Relaxed structures: Fm-3m BaSe(100) on P-3m1 Pr2O3(0001)

3 cells of BaSe(100) on 5 of Pr2O3(0001), with [001] along [1-100]; the film is strained by +1.7% and −2.1% in the plane and +0.4% along its normal. The learned potential PET-MAD placed the film on the substrate, for up to three pairs of terminations. DFT then relaxed up to 6 Å on each side of the interface, with the rest of the substrate held and the rest of the film rigid, and the same atoms of each slab alone.

The interface (18 Ba, 45 O, 30 Pr and 18 Se atoms), relaxed in r2SCAN+rVV10:
111
Lattice="0 6.7234 0 -9.7045 -3.3617 0 0 0 50.4" pbc="T T F"
O -5.823 -1.123 7.225
O -7.764 2.239 7.225
O -3.883 2.239 7.225
O -0.001 2.239 7.225
O -1.942 5.6 7.225
Pr -7.766 -2.245 7.882
Pr -5.825 1.116 7.882
Pr -1.943 1.116 7.882
Pr -3.884 4.478 7.882
Pr -0.002 4.478 7.882
O -9.701 -3.355 9.435
O -7.761 0.006 9.435
O -3.879 0.006 9.435
O -5.82 3.368 9.435
O -1.938 3.368 9.435
Pr -5.825 -1.122 10.95
Pr -7.766 2.24 10.95
Pr -3.884 2.239 10.95
Pr -0.002 2.24 10.95
Pr -1.943 5.601 10.95
O -7.762 -2.24 11.633
O -9.703 1.121 11.633
O -5.821 1.121 11.633
O -1.939 1.121 11.633
O -3.88 4.483 11.633
O -5.823 -1.121 13.424
O -7.764 2.241 13.424
O -3.882 2.241 13.424
O 0 2.241 13.424
O -1.941 5.603 13.424
Pr -7.764 -2.241 14.073
Pr -5.823 1.121 14.073
Pr -1.941 1.121 14.073
Pr -3.882 4.482 14.073
Pr 0 4.482 14.073
O -7.764 0 15.56
O -3.882 0 15.56
O 0 0 15.56
O -5.823 3.362 15.56
O -1.941 3.362 15.56
Pr -5.823 -1.121 17.048
Pr -7.764 2.241 17.048
Pr -3.882 2.241 17.048
Pr 0 2.241 17.048
Pr -1.941 5.603 17.048
O -7.764 -2.241 17.697
O -5.823 1.121 17.697
O -1.941 1.121 17.697
O -3.882 4.482 17.697
O 0 4.482 17.697
O -0.056 2.216 19.423
O -1.885 5.578 19.423
O -5.822 -1.014 19.53
O -7.821 2.215 19.536
O -3.824 2.215 19.536
Pr -7.798 -2.215 20.104
Pr -5.823 1.241 20.115
Pr -3.847 4.508 20.104
Pr -1.907 1.031 20.173
Pr -0.034 4.392 20.173
O -5.823 3.633 21.405
O -8.148 -0.258 21.715
O -3.496 -0.258 21.716
O -9.627 3.339 21.798
O -2.017 3.339 21.798
O -5.822 1.145 22.519
Pr -5.822 -1.166 22.78
Pr -7.798 2.22 23.06
Pr -3.846 2.219 23.061
Pr -9.584 -1.255 23.43
Pr -2.06 5.468 23.431
O -7.5 -2.342 23.882
O -4.144 4.381 23.883
O -9.602 1.078 24.064
O -2.041 1.078 24.064
Se -5.821 1.252 25.787
Ba -5.821 4.547 26.228
Ba -9.082 1.345 26.63
Ba -2.559 1.344 26.63
Se -9.108 -1.924 26.656
Se -2.533 4.8 26.656
Se -5.82 4.626 29.741
Ba -9.05 -2.046 29.872
Se -9.024 1.317 29.921
Ba -5.819 1.274 29.857
Se -2.616 1.317 29.921
Ba -2.59 4.678 29.872
Se -9.054 -2.063 33.171
Ba -9.054 1.298 33.171
Se -5.819 1.298 33.171
Ba -2.584 1.298 33.171
Ba -5.819 4.66 33.171
Se -2.584 4.66 33.171
Ba -9.054 -2.063 36.487
Se -9.054 1.298 36.487
Ba -5.819 1.298 36.487
Se -2.584 1.298 36.487
Se -5.819 4.66 36.487
Ba -2.584 4.66 36.487
Se -9.051 -2.062 39.803
Ba -9.052 1.303 39.809
Se -5.816 1.3 39.803
Ba -2.583 1.303 39.809
Ba -5.817 4.665 39.809
Se -2.582 4.661 39.803
Ba -9.052 -2.062 43.042
Ba -5.817 1.3 43.042
Ba -2.582 4.662 43.042
Se -9.051 1.3 43.065
Se -2.581 1.3 43.065
Se -5.816 4.662 43.065

The strained slab of Fm-3m BaSe(100) alone (18 Ba and 18 Se atoms), relaxed in r2SCAN+rVV10:
36
Lattice="0 6.7234 0 -9.7045 -3.3617 0 0 0 30.24" pbc="T T F"
Se -9.05 -2.099 6.885
Ba -9.052 1.262 6.908
Se -5.816 1.263 6.885
Ba -2.582 1.262 6.908
Ba -5.817 4.624 6.908
Se -2.581 4.624 6.885
Ba -9.053 -2.099 10.14
Se -9.053 1.262 10.146
Ba -5.819 1.262 10.14
Se -2.583 1.262 10.146
Se -5.818 4.624 10.146
Ba -2.584 4.624 10.14
Se -9.054 -2.101 13.462
Ba -9.054 1.26 13.462
Se -5.819 1.26 13.462
Ba -2.584 1.26 13.462
Ba -5.819 4.622 13.462
Se -2.584 4.622 13.462
Ba -9.054 -2.101 16.778
Se -9.054 1.26 16.778
Ba -5.819 1.26 16.778
Se -2.584 1.26 16.778
Se -5.819 4.622 16.778
Ba -2.584 4.622 16.778
Se -9.051 -2.1 20.094
Ba -9.052 1.265 20.099
Se -5.816 1.262 20.094
Ba -2.582 1.265 20.099
Ba -5.817 4.627 20.099
Se -2.581 4.623 20.094
Ba -9.052 -2.099 23.332
Ba -5.817 1.262 23.332
Ba -2.582 4.624 23.332
Se -9.05 1.262 23.355
Se -2.581 1.262 23.355
Se -5.815 4.624 23.355
